Relaxed point defects in Sc4SeS3 (Cmmm)

Each is one defect in a periodic cell, named by the atoms that it adds and removes. Nearby atoms may have rearranged, and its site needn't be the most stable one. Unless it was free, the lattice is the bulk crystal's, which may come from another functional.

One interstitial C atom (CS24Sc32Se8), relaxed in r2SCAN with the lattice free:
65
Lattice="-7.4744 0.0001 7.4489 -0.0134 10.6018 7.4355 -14.9751 -21.1468 -14.925" pbc="T T T"
Sc -14.996 -18.615 -13.085
Sc -12.973 -15.851 -11.16
Se -14.98 -15.851 -9.352
Sc -11.243 -13.331 -9.329
Sc -17.012 -16.193 -7.512
S -13.107 -13.183 -7.476
Sc -9.214 -10.599 -7.438
S -16.398 -13.85 -7.061
S -15.045 -10.535 -5.663
S -18.729 -15.82 -5.604
Se -11.27 -10.565 -5.618
Sc -7.507 -8.087 -5.583
Sc -14.784 -13.031 -5.407
Sc -16.709 -10.567 -3.792
Sc -13.319 -10.511 -3.792
S -13.147 -7.876 -3.779
S -9.39 -7.9 -3.756
S -16.869 -13.203 -3.747
Sc -5.444 -5.313 -3.703
Sc -9.556 -5.246 -3.709
Se -18.748 -10.548 -1.904
S -14.995 -10.546 -1.884
Sc -15.037 -8.007 -1.924
Sc -11.264 -7.716 -1.913
S -11.267 -5.224 -1.902
Se -7.497 -5.244 -1.876
Sc -3.759 -2.666 -1.871
Sc -9.563 -5.256 -0.063
Sc -12.951 -5.22 -0.067
Sc -20.793 -10.532 -0.028
S -16.864 -8.064 -0.025
S -13.13 -7.903 -0.028
S -9.379 -2.622 -0.027
S -5.653 -2.631 -0.016
Sc -5.814 0.012 0.011
Sc -18.768 -7.812 1.787
S -11.235 -5.255 1.846
Sc -7.508 -2.488 1.848
S -7.515 0.013 1.841
Se -14.942 -5.328 1.884
Sc -11.262 -2.723 1.854
Se -3.791 0.07 1.87
S -9.376 -2.611 3.687
Sc -9.226 0.042 3.659
Sc -5.805 0.029 3.674
S -5.631 2.66 3.715
S -1.902 2.66 3.709
Sc -2.044 5.332 3.727
S -13.049 -2.604 3.769
Sc -14.975 -2.475 5.535
Se -11.32 0.14 5.499
S -7.521 0.056 5.565
Sc -7.497 2.612 5.569
Sc -3.769 2.784 5.607
S -3.737 5.342 5.583
Sc -0.38 8.135 5.763
C -2.292 8.565 7.034
Sc -9.311 0.069 7.416
S -9.394 2.732 7.411
S -5.648 2.659 7.434
Sc -5.459 5.299 7.413
Sc -3.529 8 8.931
Sc -11.238 2.819 9.301
Se -7.507 5.323 9.28
S -5.647 7.973 11.161
